Relaxed point defects in BaInBiS4 (Pnma)

Each is one defect in a periodic cell, named by the atoms that it adds and removes. Nearby atoms may have rearranged, and its site needn't be the most stable one. Unless it was free, the lattice is the bulk crystal's, which may come from another functional.

One interstitial S atom (Ba12Bi12In12S49, charge -1, atomic moments summing to 0.6 μB), relaxed in r2SCAN+rVV10:
85
Lattice="0 -12.0858 0 -12.1556 0 0 0 0 -14.4149" pbc="T T T"
S -4.575 -11.056 -14.108
S -4.576 -7.075 -14.11
S -4.571 -3.02 -14.146
S -9.359 -3.023 -13.494
S -1.027 -11.07 -13.221
S -1.029 -7.055 -13.223
S -1.073 -3.02 -13.245
In -6.853 -3.022 -13.058
In -6.958 -11.082 -13.029
In -6.958 -7.047 -13.027
Bi -11.305 -9.063 -12.762
Bi -11.245 -4.984 -12.77
Bi -11.248 -1.06 -12.77
Ba -3.138 -9.062 -12.073
Ba -3.153 -5.042 -12.079
Ba -3.152 -0.995 -12.079
S -9.43 -11.109 -12.044
S -9.429 -7.012 -12.04
S -6.376 -9.066 -11.41
S -6.436 -5.001 -11.42
S -6.437 -1.043 -11.419
S -10.194 -3.019 -11.118
S -0.305 -9.07 -10.194
S -0.404 -5.117 -10.15
S -0.4 -0.93 -10.146
S -3.433 -11.085 -9.554
S -3.43 -7.044 -9.553
Ba -9.252 -9.062 -9.529
S -3.411 -3.02 -9.542
Ba -9.283 -5.133 -9.321
Ba -9.269 -0.901 -9.334
Bi -5.226 -9.066 -8.832
Bi -5.262 -5.023 -8.831
Bi -5.258 -1.021 -8.829
In -0.955 -11.078 -8.584
In -0.957 -7.058 -8.588
In -0.895 -3.022 -8.632
S -7.121 -11.044 -8.354
S -7.122 -7.085 -8.359
S -7.166 -3.023 -8.347
S -10.758 -11.036 -7.435
S -10.762 -7.097 -7.436
S -10.747 -3.021 -7.431
S -1.536 -9.067 -6.894
S -1.506 -5.037 -6.848
S -1.513 -1.007 -6.845
S -5.07 -9.065 -6.061
S -5.075 -5.035 -6.064
S -5.075 -1.008 -6.062
In -11.331 -9.066 -5.742
In -11.328 -5.039 -5.729
In -11.331 -1.003 -5.732
Bi -6.964 -11.064 -5.584
Bi -6.967 -7.059 -5.588
Bi -6.978 -3.02 -5.571
Ba -2.974 -11.077 -4.875
Ba -2.976 -7.059 -4.874
Ba -2.968 -3.026 -4.878
S -8.812 -9.065 -4.841
S -8.823 -5.043 -4.845
S -8.826 -1.003 -4.845
S -11.917 -11.059 -4.153
S -11.919 -7.068 -4.155
S -11.897 -3.02 -4.142
S -5.785 -11.04 -3.059
S -5.79 -7.084 -3.062
S -5.796 -3.02 -3.035
S -2.753 -9.067 -2.387
S -2.706 -5.04 -2.38
S -2.705 -1.009 -2.379
Ba -9.037 -11.069 -2.331
Ba -9.036 -7.068 -2.333
Ba -9.027 -3.026 -2.279
Bi -0.894 -11.06 -1.573
Bi -0.894 -7.071 -1.575
Bi -0.862 -3.022 -1.579
In -5.136 -5.078 -1.483
In -5.135 -0.965 -1.481
In -5.18 -9.063 -1.413
S -11.185 -5.1 -1.188
S -11.184 -0.946 -1.187
S -11.135 -9.065 -1.128
S -7.421 -5.146 -0.426
S -7.422 -0.899 -0.426
S -7.536 -9.064 -0.317

One interstitial Ba atom (Ba13Bi12In12S48, charge +2), relaxed in r2SCAN+rVV10:
85
Lattice="0 -12.0858 0 -12.1556 0 0 0 0 -14.4149" pbc="T T T"
S -4.619 -11.078 -14.178
S -4.617 -3.018 -14.177
S -4.563 -7.047 -14.129
S -1.024 -7.047 -13.231
S -0.964 -11.038 -13.051
In -6.931 -11.092 -12.976
In -6.927 -7.048 -12.982
S -0.964 -3.058 -13.049
In -6.931 -3.003 -12.979
Bi -11.2 -1.007 -12.765
Bi -11.265 -9.046 -12.727
Bi -11.263 -5.054 -12.728
Ba -3.124 -9.071 -12.056
Ba -3.127 -5.019 -12.054
S -9.393 -11.07 -12.047
S -9.389 -7.048 -12.021
S -9.393 -3.023 -12.047
S -6.306 -9.069 -11.404
S -6.311 -5.03 -11.406
S -6.301 -1.005 -11.405
Ba -3.047 -0.999 -11.386
S -0.198 -9.048 -10.201
S -0.201 -5.055 -10.203
S -0.14 -1.009 -10.137
Ba -9.155 -9.064 -9.545
S -3.309 -7.05 -9.527
Ba -9.158 -5.03 -9.543
Ba -9.152 -1.004 -9.536
S -3.286 -10.985 -9.274
S -3.287 -3.112 -9.279
Bi -5.193 -9.014 -8.814
Bi -5.194 -5.089 -8.815
Bi -5.272 -1.008 -8.664
In -0.745 -11.051 -8.574
In -0.797 -7.05 -8.62
In -0.749 -3.052 -8.575
S -7.075 -11.082 -8.397
S -7.11 -7.049 -8.361
S -7.075 -3.019 -8.396
S -10.575 -7.05 -7.503
S -10.571 -11.05 -7.443
S -10.575 -3.051 -7.443
S -1.351 -9.018 -6.921
S -1.354 -5.083 -6.921
S -1.339 -1.007 -6.889
S -5.11 -9.04 -6.052
S -5.11 -5.061 -6.053
S -5.129 -1.007 -6.003
In -11.157 -1.007 -5.853
In -11.191 -8.969 -5.796
In -11.195 -5.13 -5.794
Bi -7.033 -11.039 -5.606
Bi -6.975 -7.049 -5.583
Bi -7.034 -3.061 -5.604
Ba -2.958 -11.033 -5.112
Ba -2.961 -3.074 -5.112
Ba -2.934 -7.054 -4.979
S -8.803 -9.06 -4.769
S -8.804 -5.043 -4.77
S -8.814 -1.01 -4.762
S -11.858 -11.025 -4.243
S -11.861 -3.07 -4.244
S -11.867 -7.049 -4.141
S -5.892 -10.962 -3.085
S -5.893 -3.129 -3.083
S -5.774 -7.047 -3.023
S -2.929 -1.013 -2.905
S -2.724 -9.029 -2.481
S -2.723 -5.076 -2.484
Ba -9.026 -11.088 -2.253
Ba -8.98 -7.052 -2.284
Ba -9.028 -3.021 -2.252
Bi -0.728 -10.836 -1.898
Bi -0.73 -3.262 -1.898
In -5.437 -1.003 -1.76
Bi -0.97 -7.05 -1.622
In -5.211 -9.028 -1.395
In -5.209 -5.067 -1.396
S -11.136 -9.051 -1.164
S -11.139 -5.051 -1.164
S -11.242 -1.009 -1.16
S -7.544 -9.06 -0.265
S -7.542 -5.035 -0.266
S -7.56 -1.007 -0.311
Ba -2.404 -1.005 -0.168

One interstitial Bi atom (Ba12Bi13In12S48, charge +5), loosely relaxed in r2SCAN+rVV10:
85
Lattice="0 -12.0858 0 -12.1556 0 0 0 0 -14.4149" pbc="T T T"
S -4.647 -11.154 -14.187
S -4.628 -7.053 -14.167
S -4.615 -2.976 -14.201
S -0.99 -7.107 -13.307
Bi -10.335 -0.917 -13.349
S -0.912 -3.045 -13.172
In -6.921 -7.05 -13.012
Bi -11.172 -5.312 -13.005
In -6.833 -3.057 -12.967
S -0.798 -11.259 -12.876
In -6.875 -11.01 -12.915
Bi -11.183 -9.03 -12.736
Ba -3.141 -5.096 -12.199
Ba -3.237 -1.001 -12.209
Ba -3.116 -9.076 -12.145
S -9.276 -10.944 -11.957
S -9.356 -7.101 -12.016
S -9.666 -3.063 -11.746
S -6.261 -9.024 -11.364
S -6.348 -5.009 -11.379
S -6.38 -1.048 -11.371
S -0.289 -0.077 -11.068
Bi -0.037 -2.834 -10.766
S -0.148 -5.396 -10.418
S -0.281 -8.92 -10.189
S -3.073 -3.01 -9.678
S -3.354 -11.083 -9.615
S -3.353 -7.023 -9.608
Ba -9.205 -9.021 -9.393
Ba -9.197 -5.111 -9.418
Ba -9.171 -0.923 -9.449
Bi -5.118 -9.041 -8.817
Bi -5.198 -5.064 -8.813
Bi -5.197 -1.001 -8.797
In -1.022 -10.812 -8.599
In -0.989 -7.102 -8.523
S -7.023 -11.096 -8.391
S -7.012 -7.015 -8.394
S -7.123 -3.009 -8.381
In -1.321 -3.07 -7.916
S -10.973 -3.002 -7.642
S -10.865 -11.097 -7.523
S -10.78 -7.032 -7.47
S -1.582 -9.028 -6.831
S -1.588 -0.89 -6.823
S -1.582 -5.179 -6.739
S -5.151 -9.072 -6.018
S -5.127 -5.057 -6.041
S -5.105 -1.023 -6.044
In -11.342 -9.031 -5.78
In -11.359 -0.984 -5.765
In -11.316 -5.151 -5.695
Bi -7.009 -3.023 -5.652
Bi -7 -11.091 -5.618
Bi -7.009 -7.056 -5.608
S -8.919 -1.031 -4.968
S -8.877 -9.099 -4.937
S -8.869 -5.03 -4.926
Ba -3.078 -11.051 -4.836
Ba -3.087 -7.096 -4.757
Ba -3.121 -3.069 -4.75
S -11.932 -7.126 -4.153
S -12.017 -3.069 -4.232
S -12.015 -11.028 -4.129
S -5.868 -11.142 -2.997
S -5.879 -7.038 -3.018
S -5.877 -2.977 -2.977
Ba -9.005 -11.069 -2.416
Ba -9.022 -3.079 -2.429
S -2.636 -1.02 -2.427
S -2.763 -9.128 -2.301
Ba -9.033 -7.102 -2.348
S -2.747 -5.063 -2.299
Bi -0.86 -11.084 -1.698
Bi -0.871 -3.112 -1.714
Bi -0.912 -7.134 -1.647
S -11.161 -1.028 -1.495
In -5.021 -1.01 -1.537
In -5.268 -9.069 -1.445
In -5.275 -5.04 -1.427
S -11.157 -5.085 -1.302
S -11.12 -9.125 -1.087
S -7.542 -9.09 -0.266
S -7.606 -4.997 -0.213
S -7.931 -1.097 -0.047

One interstitial Bi atom (Ba12Bi13In12S48, charge +3), loosely relaxed in r2SCAN+rVV10:
85
Lattice="0 -12.0858 0 -12.1556 0 0 0 0 -14.4149" pbc="T T T"
S -4.609 -11.188 -14.183
S -4.611 -2.918 -14.179
S -4.546 -7.047 -14.13
S -1.046 -7.052 -13.251
S -1.069 -11.124 -13.233
S -1.069 -2.973 -13.229
In -6.897 -7.046 -13.009
In -7.023 -11.093 -12.919
In -7.021 -3.006 -12.92
Bi -11.296 -9.036 -12.75
Bi -11.273 -1.005 -12.798
Bi -11.304 -5.06 -12.743
S -9.445 -7.041 -12.124
S -9.471 -11.058 -12.036
Ba -3.128 -9.084 -12.049
Ba -3.128 -5.01 -12.05
S -9.467 -3.04 -12.04
S -6.325 -9.069 -11.422
S -6.317 -5.027 -11.414
S -6.34 -1.007 -11.403
Ba -3.053 -0.995 -11.388
S -0.254 -9.062 -10.225
S -0.257 -5.038 -10.221
S -0.171 -1.013 -10.157
Ba -9.193 -9.059 -9.546
S -3.334 -7.049 -9.537
Ba -9.189 -5.035 -9.544
Ba -9.181 -1.004 -9.531
S -3.316 -10.989 -9.28
S -3.315 -3.108 -9.287
Bi -5.194 -9.018 -8.797
Bi -5.193 -5.081 -8.792
In -0.776 -11.051 -8.57
In -0.841 -7.05 -8.621
In -0.779 -3.052 -8.562
Bi -5.262 -1.007 -8.648
S -7.088 -11.081 -8.382
S -7.122 -7.051 -8.368
S -7.087 -3.018 -8.381
S -10.602 -11.058 -7.468
S -10.623 -7.051 -7.526
S -10.6 -3.043 -7.467
S -1.372 -9.027 -6.908
S -1.381 -5.074 -6.904
S -1.349 -1.005 -6.881
S -5.064 -9.05 -6.057
S -5.063 -5.047 -6.05
S -5.071 -1.006 -5.996
In -11.203 -8.993 -5.8
In -11.206 -5.107 -5.804
In -11.164 -1.007 -5.824
Bi -6.999 -11.041 -5.632
Bi -6.955 -7.048 -5.619
Bi -6.998 -3.058 -5.63
Ba -2.911 -11.026 -5.049
Ba -2.911 -3.076 -5.043
Ba -2.911 -7.055 -4.941
S -8.772 -9.048 -4.828
S -8.774 -5.054 -4.827
S -8.766 -1.008 -4.808
S -11.824 -11.039 -4.236
S -11.829 -7.046 -4.153
S -11.823 -3.06 -4.234
S -5.794 -11.028 -3.073
S -5.791 -3.062 -3.072
S -5.763 -7.044 -3.045
S -2.689 -1.005 -2.679
S -2.691 -9.06 -2.424
S -2.69 -5.043 -2.427
Ba -9.009 -11.061 -2.329
Ba -8.942 -7.056 -2.302
Ba -9.005 -3.045 -2.327
Bi -0.659 -10.907 -1.809
Bi -0.653 -3.194 -1.807
In -5.658 -1.001 -1.652
Bi -0.91 -7.049 -1.629
In -5.145 -9.008 -1.457
In -5.145 -5.084 -1.456
S -11.156 -1.007 -1.189
S -11.076 -9.036 -1.146
S -11.072 -5.065 -1.143
S -7.445 -9.113 -0.285
S -7.451 -4.991 -0.291
S -7.706 -1.004 -0.243
Bi -2.744 -1.015 -0.157

One interstitial Bi atom (Ba12Bi13In12S48, charge +4, atomic moments summing to 0.7 μB), loosely relaxed in r2SCAN+rVV10:
85
Lattice="0 -12.0858 0 -12.1556 0 0 0 0 -14.4149" pbc="T T T"
S -4.698 -11.167 -14.175
S -4.635 -2.956 -14.165
S -4.644 -7.046 -14.144
S -0.875 -11.179 -13.29
S -1.013 -7.088 -13.335
Bi -10.553 -0.889 -13.292
S -0.901 -3.034 -13.173
In -6.946 -7.054 -13.005
Bi -11.158 -5.319 -12.981
In -6.882 -3.027 -12.962
In -6.938 -11.045 -12.939
Bi -11.272 -9.097 -12.773
Ba -3.113 -9.103 -12.183
Ba -3.152 -5.077 -12.199
Ba -3.139 -0.954 -12.212
S -9.328 -10.951 -11.978
S -9.368 -7.128 -12.029
S -9.685 -3.055 -11.742
S -6.279 -9.042 -11.377
S -6.371 -5.003 -11.385
S -6.357 -1.032 -11.367
Bi -0.068 -2.872 -10.705
S -0.173 -0.24 -10.744
S -0.144 -5.495 -10.429
S -0.307 -9.011 -10.22
S -3.02 -2.993 -9.687
S -3.36 -11.087 -9.618
S -3.365 -7.034 -9.632
Ba -9.182 -0.911 -9.458
Ba -9.208 -9.039 -9.432
Ba -9.208 -5.106 -9.431
Bi -5.115 -9.059 -8.847
Bi -5.216 -5.058 -8.823
Bi -5.196 -0.98 -8.82
In -0.956 -10.941 -8.606
In -0.99 -7.162 -8.555
S -7.019 -11.107 -8.4
S -7.014 -7.008 -8.406
S -7.132 -3.013 -8.373
In -1.329 -3.056 -7.864
S -10.974 -2.997 -7.65
S -10.777 -11.081 -7.503
S -10.776 -7.056 -7.485
S -1.569 -9.065 -6.869
S -1.57 -0.877 -6.789
S -1.576 -5.189 -6.743
S -5.089 -5.045 -6.053
S -5.121 -9.074 -6.025
S -5.076 -1.011 -6.045
In -11.321 -9.063 -5.794
In -11.307 -5.151 -5.71
Bi -6.985 -3.014 -5.658
In -11.323 -0.929 -5.734
Bi -6.976 -11.09 -5.622
Bi -6.981 -7.059 -5.604
S -8.829 -9.076 -4.92
S -8.857 -5.018 -4.937
S -8.876 -1.042 -4.947
Ba -3.037 -11.044 -4.794
Ba -3.06 -7.103 -4.76
Ba -3.118 -3.048 -4.716
S -11.935 -11.012 -4.179
S -11.92 -7.125 -4.179
S -12.011 -3.057 -4.238
S -5.868 -11.133 -2.999
S -5.861 -7.025 -3.016
S -5.881 -2.979 -2.962
Ba -9.016 -11.074 -2.405
Ba -9.024 -7.075 -2.362
Ba -9.029 -3.053 -2.408
S -2.641 -1.008 -2.375
S -2.784 -9.091 -2.261
S -2.752 -5.047 -2.285
Bi -0.898 -7.099 -1.659
Bi -0.861 -3.08 -1.705
Bi -0.866 -11.024 -1.624
S -11.18 -0.998 -1.489
In -5.036 -1.012 -1.519
In -5.278 -9.062 -1.429
In -5.275 -5.027 -1.398
S -11.15 -5.071 -1.297
S -11.106 -9.081 -1.134
S -7.562 -9.081 -0.286
S -7.618 -4.994 -0.22
S -7.999 -1.089 0.001

One interstitial Bi atom (Ba12Bi13In12S48, charge +2, atomic moments summing to 0.7 μB), loosely relaxed in r2SCAN+rVV10:
85
Lattice="0 -12.0858 0 -12.1556 0 0 0 0 -14.4149" pbc="T T T"
S -4.54 -10.996 -14.155
S -4.607 -2.949 -14.222
S -4.551 -7.034 -14.125
S -1.029 -7.023 -13.233
S -1.039 -2.973 -13.24
S -0.976 -11.058 -12.974
In -6.907 -7.05 -12.998
In -6.928 -3.012 -12.99
In -7.002 -11.096 -12.935
Bi -11.298 -4.993 -12.76
Bi -11.243 -1.012 -12.792
Bi -11.251 -8.972 -12.709
S -9.411 -7.022 -12.068
Ba -3.126 -4.996 -12.065
S -9.408 -3.023 -12.065
S -9.436 -11.055 -12.044
Ba -3.105 -9.038 -12
Ba -3.061 -1.087 -11.497
S -6.313 -9.077 -11.409
S -6.307 -5.032 -11.423
S -6.313 -0.998 -11.417
S -0.224 -9.044 -10.18
S -0.241 -5.037 -10.223
S -0.171 -1.047 -10.153
Ba -9.184 -5.04 -9.552
Ba -9.178 -9.072 -9.528
S -3.328 -7.043 -9.517
Ba -9.172 -1.01 -9.545
S -3.31 -11.022 -9.344
S -3.32 -3.12 -9.29
Bi -5.189 -9.044 -8.796
Bi -5.199 -5.091 -8.813
Bi -5.25 -1.012 -8.68
In -0.791 -11.08 -8.578
In -0.822 -7.059 -8.611
In -0.772 -3.061 -8.578
S -7.081 -11.092 -8.376
S -7.12 -7.07 -8.364
S -7.082 -3.023 -8.429
S -10.608 -11.085 -7.476
S -10.614 -7.057 -7.5
S -10.595 -3.061 -7.458
S -1.384 -9.054 -6.9
S -1.368 -5.095 -6.913
S -1.366 -1.027 -6.892
S -5.098 -5.079 -6.071
S -5.073 -9.07 -6.041
S -5.096 -1.036 -6.008
In -11.205 -9.019 -5.81
In -11.219 -5.108 -5.766
In -11.179 -1.052 -5.826
Bi -7.047 -3.073 -5.655
Bi -6.995 -11.07 -5.594
Bi -6.967 -7.074 -5.606
Ba -2.948 -3.116 -5.102
Ba -2.936 -11.081 -5.016
Ba -2.922 -7.07 -4.954
S -8.786 -9.075 -4.796
S -8.799 -5.062 -4.809
S -8.784 -1.025 -4.786
S -11.835 -11.074 -4.268
S -11.88 -3.055 -4.212
S -11.85 -7.074 -4.146
S -5.929 -3.205 -3.126
S -5.818 -11.079 -3.048
S -5.763 -7.057 -3.036
S -2.953 -1.165 -2.743
S -2.689 -9.052 -2.458
S -2.705 -5.056 -2.445
Ba -8.998 -11.068 -2.283
Ba -8.952 -7.03 -2.298
Ba -9.066 -3.028 -2.292
Bi -0.628 -10.794 -1.844
Bi -0.815 -3.127 -1.767
In -5.493 -1.178 -1.74
Bi -0.911 -7.003 -1.624
In -5.151 -9.01 -1.461
In -5.168 -5.072 -1.395
S -11.153 -5.024 -1.165
S -11.198 -0.963 -1.175
S -11.029 -8.97 -1.083
S -7.456 -9.099 -0.275
S -7.513 -5.032 -0.284
S -7.578 -0.994 -0.298
Bi -2.55 -0.49 -0.228

One interstitial In atom (Ba12Bi12In13S48, charge +3), loosely relaxed in r2SCAN+rVV10:
85
Lattice="0 -12.0858 0 -12.1556 0 0 0 0 -14.4149" pbc="T T T"
S -4.553 -7.049 -13.981
S -4.541 -10.971 -13.924
S -4.539 -3.129 -13.921
S -1.015 -11.078 -13.211
S -0.99 -7.049 -13.189
S -1.018 -3.021 -13.208
In -6.956 -11.012 -12.905
In -6.97 -7.052 -12.928
In -6.954 -3.091 -12.903
Bi -11.273 -9.063 -12.753
Bi -11.274 -5.034 -12.754
Bi -11.27 -1.008 -12.78
S -9.398 -11.1 -12.065
S -9.398 -2.998 -12.065
S -9.441 -7.048 -12.036
Ba -3.05 -9.039 -11.945
Ba -3.052 -5.056 -11.944
Ba -3.015 -1.001 -11.9
S -6.285 -1.009 -11.369
S -6.35 -9.023 -11.346
S -6.35 -5.081 -11.344
S -0.251 -9.09 -10.171
S -0.253 -5.011 -10.17
S -0.249 -1.012 -10.156
S -3.369 -11.081 -9.473
Ba -9.242 -9.05 -9.501
S -3.327 -7.051 -9.463
Ba -9.243 -5.046 -9.498
S -3.369 -3.021 -9.473
Ba -9.24 -1.007 -9.511
Bi -5.197 -9.034 -8.828
Bi -5.198 -5.076 -8.824
Bi -5.2 -1.013 -8.84
In -0.857 -11.091 -8.57
In -0.847 -7.048 -8.581
In -0.857 -3.012 -8.565
S -7.107 -11.06 -8.474
S -7.106 -3.045 -8.469
S -7.134 -7.052 -8.301
S -10.659 -11.123 -7.384
S -10.705 -7.052 -7.45
S -10.66 -2.978 -7.384
S -1.462 -9.075 -6.882
S -1.468 -5.026 -6.878
S -1.534 -1.006 -6.883
S -5.071 -9.051 -6.069
S -5.07 -5.049 -6.065
S -5.139 -1.005 -5.897
Bi -7.1 -10.849 -5.799
Bi -7.098 -3.251 -5.793
In -11.315 -9.056 -5.741
In -11.318 -5.042 -5.743
In -11.409 -1.006 -5.736
Bi -6.951 -7.049 -5.561
Ba -2.945 -11.039 -4.892
Ba -2.948 -7.054 -4.856
Ba -2.946 -3.064 -4.89
S -8.847 -9.001 -4.826
S -8.848 -5.1 -4.826
S -8.555 -1.007 -4.576
S -11.877 -11.099 -4.132
S -11.906 -7.046 -4.122
S -11.877 -2.998 -4.13
In -6.157 -1.003 -3.537
S -5.897 -10.753 -3.144
S -5.894 -3.337 -3.139
S -5.769 -7.049 -2.944
S -2.908 -1.01 -2.356
S -2.73 -9.083 -2.306
S -2.731 -5.024 -2.309
Ba -9.064 -11.01 -2.245
Ba -9.016 -7.055 -2.246
Ba -9.063 -3.095 -2.245
Bi -0.915 -7.052 -1.565
Bi -0.863 -11.063 -1.549
Bi -0.863 -3.043 -1.546
In -5.114 -8.946 -1.265
In -5.111 -5.157 -1.267
S -11.18 -9.074 -1.127
S -11.178 -5.028 -1.127
S -11.105 -1.009 -1.107
In -4.798 -1.009 -0.739
S -7.301 -1.007 -0.396
S -7.486 -9.057 -0.253
S -7.481 -5.046 -0.253

One interstitial In atom (Ba12Bi12In13S48, charge +1), loosely relaxed in r2SCAN+rVV10:
85
Lattice="0 -12.0858 0 -12.1556 0 0 0 0 -14.4149" pbc="T T T"
S -4.573 -11.001 -14.149
S -4.601 -7.049 -14.138
S -4.57 -3.099 -14.145
Bi -9.789 -1.014 -13.448
S -1.221 -11.063 -13.225
S -1.05 -7.053 -13.218
S -1.219 -3.034 -13.224
In -6.839 -10.958 -13.008
In -6.976 -7.05 -13.043
In -6.834 -3.151 -13.005
Bi -11.348 -9.045 -12.755
Bi -11.343 -5.055 -12.752
In -0.109 -1.006 -12.318
S -9.514 -7.049 -12.068
Ba -3.479 -1.003 -12.099
S -9.29 -10.907 -12.014
Ba -3.195 -9.016 -12.031
Ba -3.193 -5.079 -12.031
S -9.289 -3.204 -12.005
S -6.366 -8.99 -11.385
S -6.364 -5.119 -11.38
S -6.514 -1.015 -11.442
S -0.332 -9.076 -10.179
S -0.334 -5.032 -10.179
S -0.462 -1.01 -9.949
S -3.435 -11.075 -9.528
Ba -9.273 -9.033 -9.456
S -3.403 -7.052 -9.473
S -3.433 -3.028 -9.527
Ba -9.34 -1.007 -9.523
Ba -9.275 -5.068 -9.447
Bi -5.249 -9.068 -8.796
Bi -5.248 -5.039 -8.794
Bi -5.308 -1.011 -8.801
In -0.921 -7.054 -8.603
In -1.008 -11.003 -8.491
In -1.008 -3.101 -8.491
S -7.189 -11.093 -8.387
S -7.189 -3.014 -8.382
S -7.161 -7.054 -8.346
S -10.767 -11.075 -7.476
S -10.752 -7.054 -7.457
S -10.768 -3.029 -7.477
S -1.528 -9.031 -6.851
S -1.528 -5.074 -6.851
S -1.528 -1.007 -6.804
S -5.086 -9.067 -6.056
S -5.086 -5.033 -6.053
S -5.088 -1.007 -6.075
In -11.315 -9.067 -5.759
In -11.316 -5.038 -5.76
In -11.322 -1.006 -5.755
Bi -6.985 -11.07 -5.621
Bi -6.984 -7.048 -5.602
Bi -6.984 -3.025 -5.618
Ba -2.984 -11.069 -4.877
S -8.828 -9.054 -4.872
Ba -2.998 -7.056 -4.862
S -8.829 -5.049 -4.872
Ba -2.984 -3.04 -4.876
S -8.834 -1.008 -4.883
S -11.912 -11.048 -4.162
S -11.904 -7.051 -4.154
S -11.911 -3.052 -4.163
S -5.773 -11.027 -3.077
S -5.771 -3.065 -3.072
S -5.808 -7.044 -3.036
Ba -8.986 -11.058 -2.397
S -2.706 -9.049 -2.362
S -2.705 -5.058 -2.362
Ba -8.989 -3.051 -2.398
S -2.679 -1.01 -2.399
Ba -9.048 -7.055 -2.323
Bi -0.883 -11.041 -1.621
Bi -0.874 -7.052 -1.612
Bi -0.882 -3.063 -1.621
In -5.077 -1.001 -1.565
In -5.198 -9.026 -1.438
In -5.197 -5.065 -1.434
S -11.145 -1.006 -1.389
S -11.122 -9.092 -1.103
S -11.123 -5.012 -1.103
S -7.311 -1.009 -0.482
S -7.554 -9.046 -0.329
S -7.556 -5.055 -0.328

One interstitial In atom (Ba12Bi12In13S48, charge +2, atomic moments summing to 0.7 μB), loosely relaxed in r2SCAN+rVV10:
85
Lattice="0 -12.0858 0 -12.1556 0 0 0 0 -14.4149" pbc="T T T"
S -4.545 -10.987 -13.953
S -4.569 -7.049 -14.007
S -4.546 -3.116 -13.953
S -1.01 -11.08 -13.199
S -0.992 -7.05 -13.191
S -1.011 -3.023 -13.199
In -6.957 -11.032 -12.907
In -6.977 -7.054 -12.924
In -6.959 -3.075 -12.901
Bi -11.273 -1.009 -12.775
Bi -11.269 -9.067 -12.749
Bi -11.273 -5.033 -12.75
S -9.408 -11.1 -12.046
Ba -3.056 -9.043 -11.965
S -9.441 -7.052 -12.007
Ba -3.058 -5.053 -11.965
S -9.411 -3.003 -12.042
Ba -3.03 -1.005 -11.908
S -6.337 -9.036 -11.354
S -6.337 -5.076 -11.351
S -6.304 -1.01 -11.374
S -0.248 -9.086 -10.17
S -0.251 -5.018 -10.169
S -0.241 -1.011 -10.151
S -3.348 -11.081 -9.474
Ba -9.226 -9.057 -9.496
S -3.323 -7.053 -9.482
Ba -9.229 -5.042 -9.496
S -3.349 -3.023 -9.475
Ba -9.222 -1.007 -9.498
Bi -5.191 -9.036 -8.829
Bi -5.193 -5.075 -8.826
Bi -5.164 -1.016 -8.8
In -0.848 -11.09 -8.56
In -0.848 -7.049 -8.584
In -0.848 -3.012 -8.558
S -7.086 -11.067 -8.451
S -7.085 -3.042 -8.453
S -7.12 -7.053 -8.313
S -10.7 -7.052 -7.454
S -10.655 -11.098 -7.4
S -10.652 -3.008 -7.399
S -1.473 -9.065 -6.878
S -1.475 -5.034 -6.878
S -1.476 -1.007 -6.856
S -5.071 -9.044 -6.076
S -5.073 -5.052 -6.074
S -5.164 -1.004 -5.9
Bi -7.094 -10.85 -5.762
Bi -7.096 -3.241 -5.761
In -11.32 -9.054 -5.745
In -11.32 -5.048 -5.745
In -11.314 -1.008 -5.703
Bi -6.955 -7.047 -5.552
Ba -2.958 -11.046 -4.886
Ba -2.955 -7.052 -4.851
Ba -2.959 -3.057 -4.887
S -8.859 -8.997 -4.82
S -8.857 -5.103 -4.817
S -8.664 -1.006 -4.644
S -11.894 -11.075 -4.126
S -11.905 -7.048 -4.127
S -11.893 -3.023 -4.126
In -6.196 -0.998 -3.481
S -5.9 -10.658 -3.14
S -5.896 -3.422 -3.147
S -5.787 -7.046 -2.958
S -2.86 -1.01 -2.361
Ba -9.055 -11.016 -2.251
S -2.713 -9.069 -2.317
S -2.714 -5.031 -2.319
Ba -9.056 -3.091 -2.253
Ba -9.009 -7.054 -2.237
Bi -0.859 -11.056 -1.558
Bi -0.908 -7.049 -1.573
Bi -0.861 -3.046 -1.561
In -5.138 -8.944 -1.296
In -5.144 -5.148 -1.297
S -11.166 -9.073 -1.121
S -11.167 -5.028 -1.118
S -11.101 -1.006 -1.109
In -4.825 -1.008 -0.81
S -7.335 -1.012 -0.385
S -7.507 -9.056 -0.229
S -7.511 -5.045 -0.225
